Relaxed point defects in Zn2CdS3 (Cmc21)

Each is one defect in a periodic cell, named by the atoms that it adds and removes. Nearby atoms may have rearranged, and its site needn't be the most stable one. Unless it was free, the lattice is the bulk crystal's, which may come from another functional.

One interstitial Cd atom (Cd13S36Zn24, charge +1, atomic moments summing to 0.6 μB), relaxed in r2SCAN:
73
Lattice="-11.7706 0 0 -5.8853 -10.1992 0 0 0 12.7923" pbc="T T T"
Zn -15.686 -9.084 0.038
Zn -7.904 -9.078 0.037
Zn -13.808 -5.673 0.037
Zn -9.771 -5.676 0.037
Cd -5.914 -5.608 0.008
Zn -7.911 -2.287 0.008
Zn -3.907 -2.29 0.009
Cd -11.8 -9.025 0.076
Cd -11.799 -2.195 0.077
S -11.785 -4.675 0.649
S -5.905 -8.069 0.658
S -5.905 -1.294 0.653
S -13.895 -7.843 0.864
S -9.694 -7.847 0.868
S -7.991 -4.44 0.877
S -3.822 -4.447 0.872
S -9.682 -1.049 0.863
S -2.134 -1.041 0.86
Cd -5.884 -7.952 3.19
Zn -13.792 -7.898 3.197
Zn -9.763 -7.903 3.201
Cd -11.771 -4.555 3.198
Zn -7.884 -4.487 3.205
Zn -3.907 -4.492 3.201
Cd -5.886 -1.196 3.186
Zn -9.758 -1.103 3.188
Zn -2.028 -1.104 3.183
S -11.783 -8.913 3.809
S -11.783 -2.084 3.806
S -5.899 -5.501 3.864
S -15.576 -9.14 4.033
S -7.975 -9.138 4.032
S -13.876 -5.727 4.028
S -9.682 -5.735 4.029
S -7.985 -2.328 4.067
S -3.8 -2.337 4.068
Zn -15.725 -9.13 6.338
Cd -11.803 -9.132 6.296
Zn -7.845 -9.124 6.339
Zn -13.838 -5.63 6.332
Zn -9.738 -5.635 6.331
Cd -11.8 -2.082 6.327
Cd -5.914 -5.619 6.393
Zn -7.914 -2.297 6.391
Zn -3.908 -2.299 6.392
S -5.896 -8.087 7.049
S -11.782 -4.554 6.966
S -5.906 -1.316 7.076
S -13.929 -7.867 7.224
S -9.648 -7.878 7.22
S -3.822 -4.456 7.267
S -7.99 -4.449 7.271
S -9.684 -1.05 7.258
S -2.135 -1.043 7.26
Cd -11.783 -6.799 8.391
Cd -5.886 -7.945 9.585
Zn -7.883 -4.494 9.608
Zn -3.91 -4.499 9.605
Cd -5.889 -1.213 9.618
Zn -9.749 -1.103 9.584
Zn -2.037 -1.105 9.585
Zn -13.894 -7.954 9.698
Zn -9.659 -7.954 9.689
Cd -11.768 -4.374 9.764
S -11.783 -8.955 10.303
S -5.901 -5.504 10.257
S -11.783 -1.99 10.313
S -15.625 -9.164 10.487
S -7.93 -9.162 10.485
S -13.908 -5.724 10.489
S -9.652 -5.732 10.488
S -7.997 -2.338 10.463
S -3.792 -2.345 10.464

One interstitial Zn atom (Cd12S36Zn25, charge +2), relaxed in r2SCAN:
73
Lattice="-11.7706 0 0 -5.8853 -10.1992 0 0 0 12.7923" pbc="T T T"
Zn -15.627 -9.06 0.028
Zn -7.916 -9.052 0.018
Cd -11.782 -9.001 0.02
Zn -13.78 -5.661 0.012
Zn -9.766 -5.667 0.012
Cd -11.781 -2.143 0.024
Cd -5.898 -5.597 0.06
Zn -7.862 -2.291 0.056
Zn -3.912 -2.294 0.06
S -5.882 -8.079 0.631
S -11.767 -4.619 0.577
S -5.883 -1.257 0.681
S -9.658 -1.036 0.841
S -2.12 -1.023 0.838
S -13.857 -7.819 0.869
S -9.691 -7.827 0.866
S -3.797 -4.455 0.887
S -7.984 -4.447 0.889
Cd -11.756 -4.596 3.109
Cd -5.867 -7.982 3.166
Zn -13.748 -7.892 3.197
Zn -9.775 -7.895 3.196
Zn -7.873 -4.525 3.214
Zn -3.881 -4.533 3.213
Cd -5.868 -1.168 3.21
Zn -9.737 -1.095 3.175
Zn -2.022 -1.093 3.172
S -11.769 -2.107 3.743
S -11.766 -8.913 3.859
S -5.882 -5.548 3.918
S -15.548 -9.137 4.041
S -7.972 -9.13 4.039
S -13.838 -5.726 4.045
S -9.685 -5.731 4.042
S -3.778 -2.355 4.06
S -7.974 -2.343 4.058
Cd -11.798 -2.463 6.174
Zn -15.555 -9.082 6.334
Zn -7.985 -9.072 6.332
Zn -3.989 -2.409 6.35
Cd -11.779 -9.029 6.381
Zn -13.771 -5.726 6.359
Zn -9.786 -5.728 6.354
Cd -5.905 -5.645 6.439
Zn -7.797 -2.401 6.351
S -11.772 -4.755 7.095
S -5.885 -1.3 7.082
S -5.877 -8.297 7.209
S -13.852 -7.863 7.271
S -9.694 -7.864 7.27
S -7.999 -4.506 7.269
S -3.793 -4.518 7.268
S -9.721 -1.092 7.257
S -2.066 -1.078 7.253
Zn -11.777 -0.314 8.154
Zn -13.728 -7.851 9.609
Zn -9.794 -7.855 9.609
Cd -11.754 -4.493 9.628
Zn -7.899 -4.517 9.605
Zn -3.859 -4.52 9.605
Cd -5.868 -1.14 9.63
Zn -9.571 -1.071 9.692
Zn -2.188 -1.068 9.694
Cd -5.859 -7.86 9.819
S -11.771 -1.934 10.16
S -11.765 -8.892 10.266
S -5.884 -5.438 10.298
S -15.515 -9.102 10.464
S -7.996 -9.09 10.453
S -13.834 -5.694 10.463
S -9.69 -5.701 10.463
S -7.917 -2.369 10.496
S -3.833 -2.374 10.5

One interstitial Zn atom (Cd12S36Zn25, charge +1, atomic moments summing to 0.6 μB), relaxed in r2SCAN:
73
Lattice="-11.7706 0 0 -5.8853 -10.1992 0 0 0 12.7923" pbc="T T T"
Zn -15.637 -9.087 0.03
Zn -7.908 -9.081 0.033
Cd -11.782 -9.012 0.011
Zn -13.784 -5.688 0.011
Zn -9.764 -5.694 0.012
Cd -5.899 -5.615 0.038
Zn -7.88 -2.288 0.016
Zn -3.897 -2.293 0.015
Cd -11.782 -2.225 0.056
S -5.882 -8.09 0.65
S -11.769 -4.695 0.644
S -5.883 -1.275 0.656
S -9.689 -7.852 0.878
S -13.861 -7.844 0.877
S -3.793 -4.455 0.866
S -7.989 -4.447 0.869
S -9.671 -1.06 0.859
S -2.11 -1.052 0.861
Cd -5.869 -7.963 3.191
Zn -13.754 -7.892 3.205
Zn -9.773 -7.896 3.208
Cd -11.755 -4.604 3.174
Zn -7.89 -4.506 3.199
Zn -3.867 -4.51 3.196
Cd -5.87 -1.162 3.19
Zn -9.746 -1.107 3.192
Zn -2.009 -1.104 3.194
S -5.883 -5.503 3.842
S -11.767 -2.119 3.797
S -11.768 -8.91 3.863
S -15.552 -9.14 4.034
S -7.971 -9.134 4.033
S -7.966 -2.335 4.047
S -3.788 -2.342 4.047
S -13.855 -5.732 4.068
S -9.67 -5.738 4.071
Zn -15.601 -9.048 6.335
Zn -7.945 -9.048 6.334
Cd -11.785 -2.38 6.273
Cd -11.782 -9.023 6.391
Zn -13.787 -5.703 6.396
Zn -9.766 -5.707 6.398
Cd -5.899 -5.551 6.367
Zn -7.841 -2.327 6.356
Zn -3.933 -2.331 6.356
S -5.882 -8.058 7.024
S -11.771 -4.741 7.088
S -5.883 -1.286 7.062
S -9.7 -1.065 7.241
S -2.073 -1.059 7.244
S -13.859 -7.857 7.269
S -9.689 -7.866 7.27
S -7.997 -4.451 7.269
S -3.79 -4.458 7.265
Zn -11.769 -0.098 8.232
Zn -13.746 -7.892 9.608
Zn -9.78 -7.897 9.609
Cd -11.755 -4.595 9.633
Zn -7.89 -4.515 9.604
Zn -3.867 -4.52 9.601
Cd -5.868 -1.157 9.606
Cd -5.871 -7.916 9.709
Zn -9.693 -1.119 9.682
Zn -2.059 -1.119 9.687
S -11.768 -8.909 10.259
S -5.883 -5.483 10.275
S -11.766 -2.125 10.276
S -15.512 -9.132 10.484
S -8.013 -9.128 10.487
S -13.86 -5.737 10.464
S -9.663 -5.743 10.465
S -7.941 -2.353 10.466
S -3.809 -2.362 10.465

S in place of one Cd atom (Cd11S37Zn24, charge +2), relaxed in r2SCAN:
72
Lattice="-11.7706 0 0 -5.8853 -10.1992 0 0 0 12.7923" pbc="T T T"
Zn -15.444 -9.164 0.014
Zn -8.131 -9.174 0.008
S -5.883 -1.288 0.648
S -11.758 -4.672 0.67
S -8.01 -4.431 0.836
S -3.745 -4.427 0.825
S -13.834 -7.805 0.872
S -9.721 -7.817 0.877
S -9.685 -1.068 0.879
S -2.079 -1.067 0.87
S -5.843 -7.918 1.049
S -5.847 -7.751 3.095
Zn -8.076 -4.475 3.128
Zn -3.667 -4.494 3.119
Zn -13.719 -7.904 3.2
Zn -9.819 -7.943 3.21
Cd -11.734 -4.56 3.214
Cd -5.871 -1.191 3.182
Zn -9.785 -1.127 3.211
Zn -2.016 -1.134 3.212
S -5.825 -5.752 3.676
S -11.79 -8.958 3.892
S -11.781 -2.106 3.873
S -15.49 -9.14 4.048
S -8.096 -9.196 4.072
S -13.813 -5.762 4.076
S -9.678 -5.787 4.073
S -7.963 -2.374 4.057
S -3.818 -2.407 4.058
Zn -15.647 -9.103 6.401
Zn -7.943 -9.122 6.394
Cd -11.788 -9.032 6.443
Zn -13.765 -5.7 6.424
Zn -9.779 -5.703 6.42
Zn -7.89 -2.301 6.411
Zn -3.903 -2.31 6.41
Cd -11.788 -2.219 6.424
Cd -5.898 -5.715 6.473
S -5.902 -8.156 7.035
S -11.767 -4.686 7.046
S -5.892 -1.301 7.044
S -7.959 -4.481 7.226
S -3.821 -4.494 7.226
S -13.886 -7.862 7.268
S -9.685 -7.864 7.274
S -9.673 -1.064 7.255
S -2.12 -1.073 7.267
Cd -5.876 -7.978 9.571
Zn -13.774 -7.904 9.606
Zn -9.763 -7.91 9.606
Cd -11.749 -4.564 9.58
Zn -7.878 -4.505 9.58
Zn -3.872 -4.513 9.578
Cd -5.87 -1.174 9.579
Zn -9.764 -1.096 9.603
Zn -1.997 -1.1 9.606
S -11.774 -8.914 10.246
S -11.767 -2.102 10.235
S -5.88 -5.531 10.264
S -13.851 -5.732 10.427
S -9.664 -5.74 10.428
S -7.973 -2.336 10.429
S -3.786 -2.347 10.431
S -15.584 -9.124 10.51
S -7.951 -9.121 10.512
Zn -13.733 -5.663 12.735
Zn -9.794 -5.674 12.736
Zn -7.888 -2.26 12.748
Zn -3.884 -2.254 12.749
Cd -11.786 -9.032 12.773
Cd -5.879 -5.443 12.77
Cd -11.773 -2.23 12.754

S in place of one Cd atom (Cd11S37Zn24, charge +1, atomic moments summing to 0.7 μB), relaxed in r2SCAN:
72
Lattice="-11.7706 0 0 -5.8853 -10.1992 0 0 0 12.7923" pbc="T T T"
Zn -7.99 -9.091 0.046
Cd -11.782 -9.026 0.011
Cd -11.776 -2.228 0.001
Zn -15.568 -9.076 0.078
S -11.765 -4.682 0.672
S -5.881 -1.286 0.665
S -5.882 -7.874 0.846
S -8.028 -4.419 0.83
S -3.741 -4.423 0.827
S -13.84 -7.809 0.885
S -9.704 -7.825 0.88
S -9.695 -1.036 0.878
S -2.075 -1.038 0.875
S -6.007 -7.596 2.941
Zn -7.993 -4.504 3.143
Zn -3.711 -4.509 3.139
Zn -13.768 -7.956 3.222
Zn -9.768 -7.979 3.219
Cd -11.722 -4.614 3.221
Cd -5.876 -1.183 3.209
Zn -2.005 -1.164 3.222
Zn -9.776 -1.137 3.218
S -5.843 -5.605 3.62
S -11.779 -8.942 3.885
S -11.772 -2.157 3.871
S -8.091 -9.267 4.106
S -15.482 -9.215 4.095
S -13.825 -5.786 4.068
S -9.645 -5.809 4.069
S -7.962 -2.39 4.064
S -3.819 -2.412 4.065
Zn -15.635 -9.125 6.395
Zn -7.939 -9.144 6.397
Cd -11.787 -9.033 6.43
Zn -13.762 -5.714 6.41
Zn -9.771 -5.725 6.41
Cd -5.89 -5.727 6.424
Zn -7.891 -2.303 6.41
Zn -3.894 -2.312 6.411
Cd -11.783 -2.234 6.415
S -5.897 -8.154 7.029
S -11.761 -4.706 7.054
S -5.887 -1.304 7.055
S -7.951 -4.492 7.21
S -3.82 -4.504 7.211
S -13.88 -7.867 7.282
S -9.682 -7.879 7.285
S -9.677 -1.082 7.275
S -2.107 -1.093 7.281
Cd -5.87 -7.981 9.56
Zn -13.782 -7.913 9.615
Zn -9.755 -7.918 9.615
Cd -11.748 -4.567 9.59
Zn -7.885 -4.499 9.557
Zn -3.866 -4.499 9.559
Cd -5.872 -1.165 9.592
Zn -9.767 -1.095 9.613
Zn -1.987 -1.101 9.613
S -5.879 -5.513 10.219
S -11.773 -8.909 10.269
S -11.765 -2.108 10.264
S -13.857 -5.732 10.422
S -9.659 -5.743 10.429
S -7.973 -2.335 10.442
S -3.784 -2.339 10.443
S -15.589 -9.126 10.534
S -7.94 -9.124 10.515
Zn -13.743 -5.675 12.739
Zn -9.796 -5.683 12.748
Cd -5.89 -5.379 12.72
Zn -7.902 -2.241 12.773
Zn -3.869 -2.243 12.772

S in place of one Zn atom (Cd12S37Zn23, charge +2), relaxed in r2SCAN:
72
Lattice="-11.7706 0 0 -5.8853 -10.1992 0 0 0 12.7923" pbc="T T T"
Cd -11.708 -8.998 0.035
Zn -13.74 -5.625 0
S -5.712 -8.259 0.57
S -11.723 -4.709 0.701
S -5.9 -1.263 0.677
S -9.573 -7.834 0.871
S -7.99 -4.434 0.862
S -3.771 -4.449 0.88
S -9.772 -1.127 0.853
S -2.114 -1.086 0.87
S -13.702 -7.726 0.96
Zn -9.734 -7.897 3.219
Zn -7.899 -4.503 3.213
Zn -3.861 -4.496 3.221
Cd -5.862 -1.167 3.23
Zn -2.003 -1.12 3.217
Zn -13.692 -7.86 3.285
Cd -11.748 -4.583 3.253
Zn -9.774 -1.118 3.284
Cd -5.82 -7.984 3.431
S -5.881 -5.512 3.807
S -11.724 -8.909 3.876
S -11.772 -2.108 3.858
S -7.949 -9.147 4.044
S -15.483 -9.154 4.065
S -13.862 -5.713 4.099
S -9.655 -5.747 4.071
S -7.97 -2.336 4.053
S -3.784 -2.342 4.072
Zn -15.641 -9.096 6.419
Zn -7.908 -9.093 6.4
Cd -11.786 -9.016 6.42
Zn -13.794 -5.685 6.432
Zn -9.774 -5.692 6.408
Cd -5.907 -5.59 6.376
Zn -7.899 -2.282 6.407
Zn -3.905 -2.294 6.407
Cd -11.799 -2.237 6.41
S -5.883 -8.076 7.005
S -5.899 -1.279 7.047
S -11.777 -4.696 7.051
S -7.99 -4.446 7.247
S -2.111 -1.056 7.231
S -13.881 -7.855 7.302
S -9.684 -7.858 7.251
S -3.814 -4.459 7.264
S -9.698 -1.057 7.265
Cd -5.984 -7.92 9.516
Zn -2.033 -1.133 9.544
Zn -13.711 -7.853 9.617
Zn -9.805 -7.9 9.569
Cd -11.767 -4.593 9.575
Zn -7.906 -4.5 9.571
Zn -3.891 -4.496 9.585
Zn -9.801 -1.212 9.575
Cd -5.871 -1.168 9.57
S -11.811 -2.126 10.241
S -11.783 -8.918 10.29
S -5.903 -5.509 10.255
S -8.002 -9.156 10.405
S -15.65 -9.146 10.409
S -9.677 -5.747 10.432
S -7.977 -2.33 10.443
S -13.879 -5.719 10.475
S -3.805 -2.344 10.463
Zn -8.053 -9.237 12.679
Zn -9.75 -5.689 12.745
Cd -11.889 -2.32 12.745
S -15.738 -9.117 12.761
Cd -5.866 -5.435 12.752
Zn -7.851 -2.282 12.75
Zn -3.925 -2.292 12.79

Cd in place of one S atom (Cd13S35Zn24, charge +2), relaxed in r2SCAN:
72
Lattice="-11.7706 0 0 -5.8853 -10.1992 0 0 0 12.7923" pbc="T T T"
Cd -11.786 -9.02 0.022
Zn -7.88 -2.299 0.004
Zn -3.878 -2.299 0.009
Cd -5.898 -8.116 0.71
S -11.771 -4.696 0.675
S -5.876 -1.289 0.666
S -13.865 -7.815 0.879
S -9.699 -7.821 0.877
S -8.034 -4.456 0.885
S -3.75 -4.459 0.881
S -9.691 -1.084 0.873
S -2.06 -1.07 0.864
Zn -13.736 -7.895 3.235
Zn -9.792 -7.896 3.232
Cd -11.759 -4.577 3.225
Zn -7.911 -4.497 3.227
Zn -3.851 -4.494 3.231
Cd -5.869 -1.189 3.215
Zn -9.76 -1.136 3.225
Zn -1.991 -1.128 3.222
Cd -5.869 -7.932 3.752
S -11.766 -2.112 3.847
S -11.767 -8.931 3.855
S -5.884 -5.459 3.863
S -15.513 -9.167 4.057
S -8.011 -9.155 4.056
S -13.859 -5.741 4.065
S -9.673 -5.747 4.066
S -7.968 -2.336 4.067
S -3.78 -2.338 4.067
Zn -15.628 -9.103 6.426
Zn -7.919 -9.103 6.424
Cd -11.787 -9.037 6.401
Zn -13.775 -5.689 6.406
Zn -9.783 -5.692 6.406
Cd -5.904 -5.562 6.447
Zn -7.889 -2.282 6.406
Zn -3.891 -2.287 6.408
Cd -11.783 -2.231 6.395
S -5.885 -8.073 7.02
S -11.775 -4.687 7.044
S -5.885 -1.291 7.058
S -9.692 -7.861 7.245
S -9.686 -1.063 7.245
S -2.095 -1.06 7.249
S -13.863 -7.853 7.253
S -3.786 -4.454 7.255
S -8.006 -4.444 7.259
Cd -5.875 -7.965 9.562
Zn -13.733 -7.899 9.567
Zn -9.803 -7.899 9.56
Cd -11.76 -4.58 9.57
Zn -7.908 -4.493 9.578
Zn -3.856 -4.495 9.575
Zn -9.765 -1.154 9.562
Cd -5.869 -1.18 9.587
Zn -1.998 -1.153 9.566
S -5.886 -5.514 10.234
S -11.769 -2.12 10.238
S -11.772 -8.924 10.282
S -15.554 -9.157 10.42
S -7.985 -9.15 10.414
S -9.673 -5.75 10.43
S -13.86 -5.745 10.431
S -7.971 -2.337 10.469
S -3.786 -2.347 10.474
Zn -15.2 -9.31 12.647
Zn -8.338 -9.292 12.644
Zn -13.748 -5.667 12.732
Zn -9.799 -5.669 12.732
Cd -5.892 -5.225 12.702
Cd -11.767 -2.271 12.745

Cd in place of one S atom (Cd13S35Zn24, charge +4), relaxed in r2SCAN:
72
Lattice="-11.7706 0 0 -5.8853 -10.1992 0 0 0 12.7923" pbc="T T T"
S -11.77 -4.728 0.647
S -5.888 -1.233 0.634
S -13.899 -7.81 0.848
S -9.647 -7.814 0.83
S -8.069 -4.403 0.867
S -3.733 -4.424 0.866
S -9.825 -1 0.885
S -1.988 -1.025 0.872
Cd -5.896 -10.047 2.285
Zn -13.74 -7.909 3.182
Zn -9.783 -7.913 3.158
Cd -11.76 -4.666 3.181
Zn -7.925 -4.538 3.193
Zn -3.852 -4.541 3.198
Cd -5.869 -1.141 3.171
Zn -9.613 -1.281 3.329
Zn -2.144 -1.296 3.342
S -11.762 -8.914 3.831
S -11.766 -2.15 3.838
S -5.895 -5.373 3.907
S -15.565 -9.205 3.998
S -7.929 -9.189 3.961
S -13.875 -5.771 4.026
S -9.66 -5.785 4.023
S -7.868 -2.402 4.088
S -3.89 -2.409 4.102
Cd -5.845 -7.741 4.264
Cd -11.78 -9.039 6.384
Zn -13.783 -5.696 6.357
Zn -9.773 -5.696 6.355
Cd -11.783 -2.263 6.446
Zn -7.867 -2.276 6.43
Zn -3.918 -2.289 6.447
Zn -15.622 -9.111 6.468
Zn -7.91 -9.107 6.462
Cd -5.906 -5.401 6.528
S -5.883 -8.018 6.995
S -11.774 -4.717 6.974
S -5.888 -1.275 7.075
S -13.859 -7.851 7.206
S -9.682 -7.858 7.193
S -9.688 -1.071 7.211
S -2.096 -1.065 7.207
S -8.057 -4.417 7.276
S -3.738 -4.439 7.277
Zn -13.735 -7.887 9.525
Zn -9.791 -7.892 9.512
Cd -11.759 -4.614 9.5
Zn -9.767 -1.129 9.53
Zn -1.994 -1.13 9.53
Cd -5.867 -7.911 9.613
Zn -7.927 -4.471 9.591
Zn -3.839 -4.485 9.591
Cd -5.867 -1.151 9.595
S -11.768 -2.133 10.139
S -11.767 -8.892 10.236
S -5.891 -5.473 10.225
S -15.56 -9.142 10.361
S -7.965 -9.135 10.352
S -13.854 -5.744 10.404
S -9.674 -5.749 10.392
S -7.988 -2.301 10.455
S -3.77 -2.319 10.455
Zn -15.149 -9.298 12.546
Zn -8.402 -9.312 12.533
Cd -11.789 -2.388 12.589
Zn -13.76 -5.672 12.688
Zn -9.794 -5.674 12.674
Cd -5.904 -5.044 12.652
Zn -7.852 -2.291 12.744
Cd -11.781 -8.938 12.757
Zn -3.922 -2.298 12.751

Cd in place of one S atom (Cd13S35Zn24, charge -2), loosely relaxed in r2SCAN:
72
Lattice="-11.7706 0 0 -5.8853 -10.1992 0 0 0 12.7923" pbc="T T T"
Zn -13.817 -5.649 0.006
Zn -9.853 -5.606 0.004
Cd -11.701 -1.865 0.02
Cd -6.101 -6.219 0.46
S -11.835 -4.506 0.565
S -5.794 -1.291 0.618
Cd -5.861 -8.977 0.774
S -13.889 -7.85 0.849
S -9.794 -7.796 0.844
S -3.902 -4.527 0.839
S -2.202 -0.916 0.835
S -7.98 -4.546 0.893
S -9.348 -1.348 0.914
Cd -5.779 -7.647 3.071
Cd -11.759 -4.481 3.099
Zn -13.784 -7.893 3.204
Zn -9.726 -7.885 3.216
Zn -7.862 -4.451 3.218
Zn -3.881 -4.455 3.168
Cd -5.866 -1.184 3.165
Zn -9.714 -0.989 3.203
Zn -1.978 -0.937 3.196
S -11.755 -8.903 3.796
S -11.752 -2.019 3.784
S -13.829 -5.685 4.004
S -9.701 -5.678 4.006
S -3.732 -2.273 4.005
S -15.534 -9.076 4.141
S -7.913 -9.008 4.089
S -5.866 -5.285 4.094
S -7.961 -2.285 4.087
Cd -11.813 -9.031 6.332
Zn -13.769 -5.645 6.348
Zn -9.788 -5.646 6.341
Zn -3.881 -2.31 6.336
Cd -11.753 -2.187 6.323
Zn -7.806 -9.01 6.423
Zn -7.856 -2.304 6.411
Zn -15.732 -9.032 6.452
Cd -5.894 -5.757 6.608
S -11.771 -4.637 7.038
S -5.853 -1.278 7.046
S -2.093 -1.06 7.142
S -13.851 -7.808 7.207
S -9.73 -7.821 7.151
S -9.657 -1.063 7.216
S -5.882 -8.137 7.328
S -8.003 -4.46 7.266
S -3.776 -4.449 7.256
Zn -13.781 -7.875 9.531
Zn -9.898 -7.84 9.46
Zn -2.012 -1.193 9.457
Zn -9.749 -1.107 9.538
Zn -7.83 -4.563 9.607
Zn -3.932 -4.575 9.603
Cd -11.769 -4.524 9.602
Cd -5.84 -1.196 9.598
S -8.235 -9.237 10.169
S -11.821 -8.916 10.212
S -11.767 -2.065 10.242
S -5.883 -5.479 10.35
S -15.47 -9.171 10.398
S -13.848 -5.733 10.444
S -9.698 -5.734 10.441
S -7.955 -2.364 10.415
S -3.757 -2.394 10.422
Cd -6.017 -8.003 10.862
Zn -8.246 -9.013 12.436
Zn -15.329 -9.471 12.699
Zn -7.65 -2.503 12.727
Cd -11.833 -9.022 12.761
Zn -3.851 -2.381 12.765

Cd in place of one S atom (Cd13S35Zn24, charge -4), loosely relaxed in r2SCAN:
72
Lattice="-11.7706 0 0 -5.8853 -10.1992 0 0 0 12.7923" pbc="T T T"
Zn -8.136 -9.213 0.008
Zn -9.859 -5.654 0.045
Zn -13.666 -5.648 0.043
Zn -4 -2.557 0.012
Zn -7.878 -2.487 0.005
Cd -5.96 -6.044 0.205
S -11.765 -4.428 0.487
S -5.917 -1.389 0.591
Cd -5.858 -8.6 0.741
S -13.616 -7.81 0.885
S -9.826 -7.825 0.879
S -3.848 -4.654 0.908
S -7.961 -4.575 0.907
S -9.463 -1.172 0.869
S -2.435 -1.232 0.928
Cd -11.752 -4.471 2.979
Cd -5.872 -7.662 3.137
Cd -5.884 -1.21 3.126
Zn -9.761 -1.003 3.137
Zn -13.761 -7.918 3.206
Zn -9.755 -7.926 3.205
Zn -7.84 -4.52 3.235
Zn -3.939 -4.55 3.245
Zn -2.03 -1.031 3.181
S -11.776 -2.048 3.822
S -11.764 -8.961 3.854
S -13.792 -5.7 4.003
S -9.736 -5.711 4.003
S -7.998 -2.309 4.021
S -3.799 -2.342 4.032
S -15.522 -9.102 4.12
S -7.997 -9.11 4.118
S -5.9 -5.337 4.234
Zn -13.702 -5.655 6.325
Zn -9.838 -5.67 6.329
Zn -7.895 -2.307 6.328
Zn -3.912 -2.31 6.334
Cd -11.8 -2.205 6.35
Zn -15.707 -9.066 6.417
Cd -11.775 -9.068 6.379
Zn -7.844 -9.069 6.417
Cd -5.901 -5.768 6.882
S -11.766 -4.642 7.113
S -5.898 -1.324 7.069
S -13.829 -7.819 7.174
S -9.71 -7.832 7.196
S -8.1 -4.43 7.192
S -3.683 -4.435 7.184
S -9.671 -1.091 7.19
S -2.141 -1.081 7.205
S -5.887 -8.245 7.258
Zn -13.716 -7.889 9.492
Zn -9.757 -7.896 9.525
Zn -7.91 -4.514 9.539
Zn -3.836 -4.51 9.531
Zn -9.742 -1.122 9.512
Zn -2.017 -1.091 9.533
Cd -5.878 -1.237 9.625
S -5.871 -5.508 9.706
Cd -11.753 -4.52 9.712
S -11.742 -8.936 10.172
S -11.771 -2.041 10.237
S -15.335 -9.223 10.339
S -8.102 -9.18 10.375
S -7.989 -2.396 10.44
S -13.852 -5.754 10.452
S -9.667 -5.752 10.456
S -3.776 -2.395 10.452
Cd -5.786 -7.853 10.851
Cd -11.835 -0.972 12.609
Cd -11.735 -9.134 12.712
Zn -15.358 -9.089 12.764

Cd in place of one S atom (Cd13S35Zn24, charge +1, atomic moments summing to 0.5 μB), relaxed in r2SCAN:
72
Lattice="-11.7706 0 0 -5.8853 -10.1992 0 0 0 12.7923" pbc="T T T"
Cd -11.793 -8.992 0.03
Zn -7.858 -2.308 0.003
Zn -3.898 -2.312 0.009
Cd -5.901 -8.096 0.731
S -11.784 -4.683 0.659
S -5.876 -1.26 0.659
S -13.87 -7.797 0.896
S -9.698 -7.806 0.887
S -3.833 -4.463 0.859
S -8.004 -4.438 0.876
S -9.666 -1.107 0.892
S -2.087 -1.057 0.862
Zn -9.751 -7.904 3.249
Cd -11.758 -4.566 3.209
Zn -7.864 -4.539 3.212
Zn -3.897 -4.542 3.206
Cd -5.872 -1.186 3.211
Zn -9.738 -1.134 3.243
Zn -2.01 -1.105 3.223
Zn -13.732 -7.901 3.252
Cd -5.805 -8.113 3.498
S -11.769 -2.099 3.844
S -11.744 -8.923 3.856
S -5.882 -5.583 3.851
S -3.787 -2.369 4.033
S -8.015 -9.168 4.123
S -13.854 -5.736 4.057
S -9.677 -5.741 4.054
S -7.95 -2.372 4.064
S -15.426 -9.212 4.157
Cd -11.791 -9.029 6.401
Zn -13.774 -5.684 6.393
Zn -9.79 -5.688 6.387
Cd -5.901 -5.619 6.415
Zn -7.886 -2.28 6.398
Zn -3.888 -2.287 6.366
Cd -11.777 -2.221 6.392
Zn -15.63 -9.105 6.484
Zn -7.911 -9.099 6.463
S -11.776 -4.679 7.047
S -5.882 -8.097 7.076
S -5.878 -1.287 7.052
S -8.003 -4.448 7.215
S -3.788 -4.447 7.213
S -13.856 -7.839 7.285
S -9.7 -7.85 7.257
S -9.68 -1.077 7.285
S -2.1 -1.074 7.254
Zn -7.928 -4.458 9.533
Zn -3.843 -4.459 9.534
Zn -13.754 -7.878 9.605
Zn -9.8 -7.883 9.573
Cd -5.876 -7.896 9.625
Cd -11.761 -4.569 9.58
Cd -5.868 -1.166 9.585
Zn -9.764 -1.123 9.606
Zn -1.998 -1.133 9.572
S -5.888 -5.416 10.101
S -11.777 -8.903 10.285
S -11.771 -2.105 10.255
S -7.986 -9.136 10.413
S -13.87 -5.715 10.442
S -9.668 -5.73 10.437
S -15.568 -9.133 10.475
S -7.967 -2.321 10.465
S -3.783 -2.327 10.466
Zn -8.314 -9.257 12.648
Cd -5.948 -5.504 12.618
Zn -15.26 -9.291 12.727
Zn -13.801 -5.629 12.759
Zn -9.774 -5.637 12.757
Cd -11.773 -2.238 12.775
